Relaxed structures from a DFT study of tmm adsorbed on Ru(10-15)

They can include metastable forms and reference structures, such as a clean host or a free molecule. Learned potentials proposed many of the starting structures, and made any amorphous part.

A slab (C4H6Ru80), relaxed in rev-vdW-DF2 with the first 40 atoms held:
90
Lattice="12.5651 0 0 -1.1695 10.7792 0 0 0 22.5" pbc="T T F"
Ru 6.883 0.747 6
Ru 6.591 3.442 6
Ru 6.299 6.136 6
Ru 6.006 8.831 6
Ru 0.308 0.034 6.134
Ru 0.016 2.728 6.134
Ru -0.276 5.423 6.134
Ru -0.569 8.118 6.134
Ru 4.544 1.856 6.804
Ru 4.252 4.551 6.804
Ru 3.96 7.246 6.804
Ru 3.667 9.941 6.804
Ru 10.535 1.143 6.937
Ru 10.242 3.838 6.937
Ru 9.95 6.533 6.937
Ru 9.657 9.227 6.937
Ru 2.498 0.271 7.607
Ru 2.205 2.966 7.607
Ru 1.913 5.661 7.607
Ru 1.621 8.355 7.607
Ru 8.196 2.252 7.741
Ru 7.903 4.947 7.741
Ru 7.611 7.642 7.741
Ru 7.318 10.337 7.741
Ru 0.159 1.381 8.411
Ru -0.134 4.075 8.411
Ru -0.426 6.77 8.411
Ru -0.718 9.465 8.411
Ru 6.149 0.667 8.544
Ru 5.857 3.362 8.544
Ru 5.564 6.057 8.544
Ru 5.272 8.752 8.544
Ru 10.385 2.49 9.214
Ru 10.092 5.185 9.214
Ru 9.8 7.88 9.214
Ru 9.508 10.574 9.214
Ru 3.81 1.777 9.348
Ru 3.518 4.471 9.348
Ru 3.225 7.166 9.348
Ru 2.933 9.861 9.348
Ru 8.346 0.906 10.013
Ru 8.053 3.602 10.012
Ru 7.762 6.296 10.014
Ru 7.467 8.987 10.011
Ru 1.766 0.191 10.117
Ru 1.474 2.885 10.116
Ru 1.174 5.585 10.119
Ru 0.883 8.272 10.119
Ru 6.002 2.014 10.791
Ru 5.705 4.709 10.793
Ru 5.41 7.403 10.787
Ru 5.119 10.1 10.793
Ru 11.964 1.3 10.936
Ru 11.673 3.991 10.929
Ru 11.393 6.688 10.925
Ru 11.087 9.386 10.926
Ru 3.926 0.42 11.648
Ru 3.631 3.125 11.647
Ru 3.338 5.815 11.604
Ru 3.046 8.511 11.602
Ru 9.637 2.406 11.737
Ru 8.748 10.496 11.744
Ru 9.335 5.102 11.756
Ru 9.03 7.796 11.762
Ru 1.579 1.534 12.329
Ru 1.278 4.21 12.32
Ru 0.684 9.633 12.322
Ru 1.033 6.928 12.392
Ru 7.531 0.808 12.475
Ru 7.237 3.524 12.475
Ru 6.981 6.198 12.468
Ru 6.687 8.919 12.466
Ru 11.891 2.657 13.079
Ru 11.552 5.33 13.073
Ru 11.251 8.05 13.07
Ru 11.011 10.736 13.076
Ru 5.318 1.942 13.22
Ru 5.01 4.614 13.252
Ru 4.701 7.327 13.29
Ru 4.423 10.04 13.251
C 1.762 7.004 14.496
C 3.196 7.159 14.822
H 1.375 6.059 14.907
H 1.183 7.846 14.905
H 3.586 5.03 14.986
C 4.094 6.02 14.989
C 3.829 8.462 14.995
H 3.121 9.321 14.994
H 4.874 6.1 15.755
H 4.608 8.548 15.761

A slab (C4H6Ru80), relaxed in rev-vdW-DF2 with the first 40 atoms held:
90
Lattice="12.5651 0 0 -1.1695 10.7792 0 0 0 22.5" pbc="T T F"
Ru 6.883 0.747 6
Ru 6.591 3.442 6
Ru 6.299 6.136 6
Ru 6.006 8.831 6
Ru 0.308 0.034 6.134
Ru 0.016 2.728 6.134
Ru -0.276 5.423 6.134
Ru -0.569 8.118 6.134
Ru 4.544 1.856 6.804
Ru 4.252 4.551 6.804
Ru 3.96 7.246 6.804
Ru 3.667 9.941 6.804
Ru 10.535 1.143 6.937
Ru 10.242 3.838 6.937
Ru 9.95 6.533 6.937
Ru 9.657 9.227 6.937
Ru 2.498 0.271 7.607
Ru 2.205 2.966 7.607
Ru 1.913 5.661 7.607
Ru 1.621 8.355 7.607
Ru 8.196 2.252 7.741
Ru 7.903 4.947 7.741
Ru 7.611 7.642 7.741
Ru 7.318 10.337 7.741
Ru 0.159 1.381 8.411
Ru -0.134 4.075 8.411
Ru -0.426 6.77 8.411
Ru -0.718 9.465 8.411
Ru 6.149 0.667 8.544
Ru 5.857 3.362 8.544
Ru 5.564 6.057 8.544
Ru 5.272 8.752 8.544
Ru 10.385 2.49 9.214
Ru 10.092 5.185 9.214
Ru 9.8 7.88 9.214
Ru 9.508 10.574 9.214
Ru 3.81 1.777 9.348
Ru 3.518 4.471 9.348
Ru 3.225 7.166 9.348
Ru 2.933 9.861 9.348
Ru 8.342 0.907 10.004
Ru 8.05 3.599 10.004
Ru 7.776 6.302 10.022
Ru 7.484 8.986 10.022
Ru 1.763 0.194 10.116
Ru 1.477 2.885 10.118
Ru 1.178 5.579 10.116
Ru 0.887 8.275 10.115
Ru 6.004 2.016 10.796
Ru 5.706 4.706 10.81
Ru 5.413 7.405 10.796
Ru 5.121 10.102 10.808
Ru 11.966 1.298 10.942
Ru 11.673 3.994 10.943
Ru 11.387 6.683 10.945
Ru 11.093 9.39 10.945
Ru 3.925 0.427 11.639
Ru 3.639 3.125 11.64
Ru 3.34 5.811 11.638
Ru 3.045 8.511 11.648
Ru 9.62 2.407 11.733
Ru 9.344 5.079 11.71
Ru 8.755 10.518 11.709
Ru 8.993 7.792 11.823
Ru 1.56 1.523 12.331
Ru 1.269 4.234 12.331
Ru 1.013 6.913 12.327
Ru 0.723 9.633 12.324
Ru 7.544 0.827 12.473
Ru 7.254 3.507 12.475
Ru 6.964 6.19 12.484
Ru 6.667 8.927 12.484
Ru 11.89 2.654 13.085
Ru 11.615 5.361 13.128
Ru 11.329 8.046 13.112
Ru 11.034 10.728 13.129
Ru 5.311 1.939 13.229
Ru 5.009 4.629 13.239
Ru 4.692 7.326 13.23
Ru 4.421 10.028 13.238
C 8.428 7.734 13.969
H 7.965 6.78 14.342
H 7.773 8.569 14.339
C 9.787 7.882 14.575
H 10.05 5.748 14.851
C 10.606 6.708 14.852
C 10.335 9.204 14.851
H 9.585 10.022 14.852
H 11.324 6.792 15.674
H 11.055 9.277 15.672

A slab (C4H6Ru80), relaxed in rev-vdW-DF2 with the first 40 atoms held:
90
Lattice="12.5651 0 0 -1.1695 10.7792 0 0 0 22.5" pbc="T T F"
Ru 6.883 0.747 6
Ru 6.591 3.442 6
Ru 6.299 6.136 6
Ru 6.006 8.831 6
Ru 0.308 0.034 6.134
Ru 0.016 2.728 6.134
Ru -0.276 5.423 6.134
Ru -0.569 8.118 6.134
Ru 4.544 1.856 6.804
Ru 4.252 4.551 6.804
Ru 3.96 7.246 6.804
Ru 3.667 9.941 6.804
Ru 10.535 1.143 6.937
Ru 10.242 3.838 6.937
Ru 9.95 6.533 6.937
Ru 9.657 9.227 6.937
Ru 2.498 0.271 7.607
Ru 2.205 2.966 7.607
Ru 1.913 5.661 7.607
Ru 1.621 8.355 7.607
Ru 8.196 2.252 7.741
Ru 7.903 4.947 7.741
Ru 7.611 7.642 7.741
Ru 7.318 10.337 7.741
Ru 0.159 1.381 8.411
Ru -0.134 4.075 8.411
Ru -0.426 6.77 8.411
Ru -0.718 9.465 8.411
Ru 6.149 0.667 8.544
Ru 5.857 3.362 8.544
Ru 5.564 6.057 8.544
Ru 5.272 8.752 8.544
Ru 10.385 2.49 9.214
Ru 10.092 5.185 9.214
Ru 9.8 7.88 9.214
Ru 9.508 10.574 9.214
Ru 3.81 1.777 9.348
Ru 3.518 4.471 9.348
Ru 3.225 7.166 9.348
Ru 2.933 9.861 9.348
Ru 8.347 0.909 10.01
Ru 8.055 3.602 10.006
Ru 7.765 6.296 10.009
Ru 7.47 8.986 10.007
Ru 1.762 0.191 10.112
Ru 1.477 2.889 10.118
Ru 1.185 5.578 10.113
Ru 0.894 8.28 10.122
Ru 6.003 2.015 10.795
Ru 5.711 4.71 10.793
Ru 5.416 7.405 10.794
Ru 5.126 10.102 10.793
Ru 11.976 1.292 10.946
Ru 11.674 3.997 10.938
Ru 11.382 6.689 10.933
Ru 11.091 9.385 10.946
Ru 3.928 0.424 11.646
Ru 3.636 3.126 11.645
Ru 3.346 5.818 11.641
Ru 3.052 8.507 11.646
Ru 9.644 2.415 11.717
Ru 9.338 5.099 11.74
Ru 9.042 7.792 11.738
Ru 8.744 10.492 11.719
Ru 1.603 1.571 12.313
Ru 1.278 4.218 12.329
Ru 0.99 6.929 12.321
Ru 0.724 9.597 12.322
Ru 7.544 0.823 12.47
Ru 7.255 3.516 12.469
Ru 6.964 6.211 12.472
Ru 6.669 8.901 12.467
Ru 11.942 2.666 13.124
Ru 11.587 5.374 13.09
Ru 11.313 8.012 13.081
Ru 5.322 1.944 13.228
Ru 5.03 4.636 13.229
Ru 4.736 7.33 13.232
Ru 4.448 10.025 13.23
Ru 11.017 10.741 13.159
H 9.712 0.233 14.683
C 9.572 10.675 14.837
C 0.507 0.298 15.169
C 11.75 0.859 15.174
C 11.495 2.302 15.166
H 9.663 9.66 15.234
H 1.369 0.962 15.284
H 10.451 2.579 15.365
H -0.523 10.074 15.582
H 12.209 2.897 15.753

A slab (C4H6Ru80), relaxed in rev-vdW-DF2 with the first 40 atoms held:
90
Lattice="12.5651 0 0 -1.1695 10.7792 0 0 0 22.5" pbc="T T F"
Ru 6.883 0.747 6
Ru 6.591 3.442 6
Ru 6.299 6.136 6
Ru 6.006 8.831 6
Ru 0.308 0.034 6.134
Ru 0.016 2.728 6.134
Ru -0.276 5.423 6.134
Ru -0.569 8.118 6.134
Ru 4.544 1.856 6.804
Ru 4.252 4.551 6.804
Ru 3.96 7.246 6.804
Ru 3.667 9.941 6.804
Ru 10.535 1.143 6.937
Ru 10.242 3.838 6.937
Ru 9.95 6.533 6.937
Ru 9.657 9.227 6.937
Ru 2.498 0.271 7.607
Ru 2.205 2.966 7.607
Ru 1.913 5.661 7.607
Ru 1.621 8.355 7.607
Ru 8.196 2.252 7.741
Ru 7.903 4.947 7.741
Ru 7.611 7.642 7.741
Ru 7.318 10.337 7.741
Ru 0.159 1.381 8.411
Ru -0.134 4.075 8.411
Ru -0.426 6.77 8.411
Ru -0.718 9.465 8.411
Ru 6.149 0.667 8.544
Ru 5.857 3.362 8.544
Ru 5.564 6.057 8.544
Ru 5.272 8.752 8.544
Ru 10.385 2.49 9.214
Ru 10.092 5.185 9.214
Ru 9.8 7.88 9.214
Ru 9.508 10.574 9.214
Ru 3.81 1.777 9.348
Ru 3.518 4.471 9.348
Ru 3.225 7.166 9.348
Ru 2.933 9.861 9.348
Ru 8.352 0.906 10.008
Ru 8.055 3.6 10.009
Ru 7.759 6.295 10.019
Ru 7.47 8.991 10.009
Ru 1.771 0.192 10.115
Ru 1.475 2.885 10.113
Ru 1.182 5.58 10.115
Ru 0.89 8.278 10.113
Ru 6.001 2.012 10.791
Ru 5.702 4.713 10.777
Ru 5.41 7.401 10.777
Ru 5.123 10.104 10.791
Ru 11.971 1.299 10.933
Ru 11.678 3.993 10.934
Ru 11.382 6.688 10.935
Ru 11.094 9.384 10.932
Ru 3.629 3.125 11.647
Ru 3.336 5.815 11.623
Ru 3.045 8.505 11.645
Ru 3.928 0.426 11.656
Ru 9.624 2.411 11.748
Ru 9.345 5.1 11.728
Ru 9.051 7.802 11.73
Ru 8.748 10.489 11.749
Ru 1.579 1.533 12.326
Ru 1.285 4.225 12.323
Ru 0.99 6.924 12.321
Ru 0.702 9.62 12.325
Ru 7.563 0.822 12.469
Ru 7.265 3.487 12.454
Ru 6.992 6.213 12.512
Ru 6.674 8.934 12.454
Ru 11.883 2.655 13.079
Ru 11.601 5.349 13.083
Ru 11.306 8.043 13.079
Ru 11.006 10.735 13.078
Ru 5.324 1.92 13.221
Ru 4.441 10.046 13.22
Ru 4.973 4.595 13.256
Ru 4.672 7.359 13.255
C 7.552 6.274 14.617
H 8.217 5.428 14.824
H 8.022 7.242 14.825
C 6.18 6.125 15.062
C 5.633 4.8 15.272
C 5.363 7.303 15.271
H 6.362 4.027 15.544
H 5.91 8.214 15.541
H 4.707 4.752 15.864
H 4.449 7.154 15.864

A slab (C4H6Ru80), relaxed in rev-vdW-DF2 with the first 40 atoms held:
90
Lattice="12.5651 0 0 -1.1695 10.7792 0 0 0 22.5" pbc="T T F"
Ru 6.883 0.747 6
Ru 6.591 3.442 6
Ru 6.299 6.136 6
Ru 6.006 8.831 6
Ru 0.308 0.034 6.134
Ru 0.016 2.728 6.134
Ru -0.276 5.423 6.134
Ru -0.569 8.118 6.134
Ru 4.544 1.856 6.804
Ru 4.252 4.551 6.804
Ru 3.96 7.246 6.804
Ru 3.667 9.941 6.804
Ru 10.535 1.143 6.937
Ru 10.242 3.838 6.937
Ru 9.95 6.533 6.937
Ru 9.657 9.227 6.937
Ru 2.498 0.271 7.607
Ru 2.205 2.966 7.607
Ru 1.913 5.661 7.607
Ru 1.621 8.355 7.607
Ru 8.196 2.252 7.741
Ru 7.903 4.947 7.741
Ru 7.611 7.642 7.741
Ru 7.318 10.337 7.741
Ru 0.159 1.381 8.411
Ru -0.134 4.075 8.411
Ru -0.426 6.77 8.411
Ru -0.718 9.465 8.411
Ru 6.149 0.667 8.544
Ru 5.857 3.362 8.544
Ru 5.564 6.057 8.544
Ru 5.272 8.752 8.544
Ru 10.385 2.49 9.214
Ru 10.092 5.185 9.214
Ru 9.8 7.88 9.214
Ru 9.508 10.574 9.214
Ru 3.81 1.777 9.348
Ru 3.518 4.471 9.348
Ru 3.225 7.166 9.348
Ru 2.933 9.861 9.348
Ru 8.354 0.912 10.014
Ru 8.078 3.593 10.024
Ru 7.765 6.293 10.008
Ru 7.461 8.983 10
Ru 1.759 0.193 10.115
Ru 1.476 2.887 10.113
Ru 1.177 5.584 10.109
Ru 0.895 8.279 10.117
Ru 5.998 2.012 10.796
Ru 5.709 4.712 10.801
Ru 5.418 7.406 10.796
Ru 5.118 10.096 10.804
Ru 11.972 1.292 10.934
Ru 11.384 6.691 10.94
Ru 11.679 3.981 10.952
Ru 11.095 9.386 10.95
Ru 3.924 0.423 11.638
Ru 3.636 3.119 11.645
Ru 3.343 5.819 11.635
Ru 3.055 8.515 11.644
Ru 9.344 5.115 11.738
Ru 9.04 7.797 11.736
Ru 8.777 10.463 11.684
Ru 9.599 2.393 11.853
Ru 1.575 1.547 12.335
Ru 1.314 4.241 12.324
Ru 0.995 6.927 12.321
Ru 0.693 9.615 12.337
Ru 7.572 0.811 12.497
Ru 7.228 3.549 12.467
Ru 6.966 6.215 12.472
Ru 6.664 8.892 12.469
Ru 11.96 2.698 13.127
Ru 11.625 5.37 13.089
Ru 11.307 8.02 13.094
Ru 11.025 10.767 13.12
Ru 5.288 1.947 13.229
Ru 5.01 4.638 13.234
Ru 4.733 7.332 13.232
Ru 4.428 10.018 13.235
C 9.127 1.925 13.974
H 8.429 1.056 14.257
H 8.681 2.828 14.431
C 10.45 1.651 14.605
C 10.926 0.285 14.803
H 8.976 10.292 14.816
C 11.171 2.781 15.122
H 10.601 3.695 15.329
H 11.643 0.178 15.635
H 11.993 2.589 15.82
